Relaxed crystal structures

K2Ga2O(BO3)2 (P321), relaxed in r2SCAN+rVV10:
{"group": "P321", "cell": {"a": 8.538, "c": 8.639}, "sites": [["K", "3e", 0.3503, 0, 0], ["K", "3f", 0.3229, 0, 0.5], ["Ga", "2c", 0, 0, 0.2071], ["Ga", "2d", "1/3", "2/3", 0.2703], ["Ga", "2d", "1/3", "2/3", 0.6862], ["B", "6g", 0.0001, 0.6648, 0.2425], ["O", "1a", 0, 0, 0], ["O", "2d", "1/3", "2/3", 0.4781], ["O", "6g", 0.0755, 0.8449, 0.7213], ["O", "6g", 0.1013, 0.5807, 0.7545], ["O", "6g", 0.1795, 0.744, 0.2014]]}

Rb2K2Nb2O7 (P-3m1), relaxed in r2SCAN+rVV10:
{"group": "P-3m1", "cell": {"a": 6.278, "c": 8.001}, "sites": [["K", "2d", "1/3", "2/3", 0.4556], ["Nb", "2c", 0, 0, 0.2447], ["Rb", "2d", "1/3", "2/3", 0.925], ["O", "1a", 0, 0, 0], ["O", "6i", 0.1602, 0.8398, 0.6906]]}

K2Sc2As2O7 (P-3m1), relaxed in r2SCAN+rVV10:
{"group": "P-3m1", "cell": {"a": 5.894, "c": 8.246}, "sites": [["K", "2d", "1/3", "2/3", 0.4022], ["Sc", "2c", 0, 0, 0.2283], ["As", "2d", "1/3", "2/3", 0.8006], ["O", "1a", 0, 0, 0], ["O", "6i", 0.184, 0.816, 0.6908]]}

K2Ge2Si2O7 (P-3m1), relaxed in r2SCAN:
{"group": "P-3m1", "cell": {"a": 5.383, "c": 7.653}, "sites": [["K", "2d", "1/3", "2/3", 0.403], ["Si", "2c", 0, 0, 0.2114], ["Ge", "2d", "1/3", "2/3", 0.86], ["O", "1a", 0, 0, 0], ["O", "6i", 0.1651, 0.8349, 0.7185]]}

K2Al2As2O7 (P63mc), relaxed in r2SCAN+rVV10:
{"group": "P6_3mc", "cell": {"a": 5.446, "c": 16.365}, "sites": [["K", "2a", 0, 0, 0.2925], ["K", "2b", "1/3", "2/3", 0.6965], ["Al", "2b", "1/3", "2/3", 0.1017], ["Al", "2b", "1/3", "2/3", 0.8955], ["As", "2a", 0, 0, 0.085], ["As", "2b", "1/3", "2/3", 0.4035], ["O", "2b", "1/3", "2/3", -0.0017], ["O", "6c", 0.1598, 0.8402, 0.1425], ["O", "6c", 0.5036, 0.4964, 0.8493]]}

K2Al2As2O7 (P3), relaxed in r2SCAN+rVV10:
{"group": "P3", "cell": {"a": 8.861, "c": 9.14}, "sites": [["K", "3d", 0.4002, 0.0318, 0], ["K", "3d", 0.3242, 0.0305, 0.4898], ["Al", "1a", 0, 0, 0.0936], ["Al", "1a", 0, 0, 0.7204], ["Al", "1b", "1/3", "2/3", 0.2124], ["Al", "1b", "1/3", "2/3", 0.587], ["Al", "1c", "2/3", "1/3", 0.7039], ["Al", "1c", "2/3", "1/3", 0.3244], ["As", "3d", 0.0221, 0.706, 0.2699], ["As", "3d", 0.6427, 0.9531, 0.7712], ["O", "1a", 0, 0, -0.0933], ["O", "1b", "1/3", "2/3", 0.3998], ["O", "1c", "2/3", "1/3", 0.5143], ["O", "3d", 0.0307, 0.8331, 0.6453], ["O", "3d", 0.8737, 0.089, 0.1619], ["O", "3d", 0.1169, 0.5791, 0.6517], ["O", "3d", 0.6056, 0.1263, 0.2532], ["O", "3d", 0.1768, 0.7159, 0.1426], ["O", "3d", 0.7097, 0.1769, 0.7838]]}
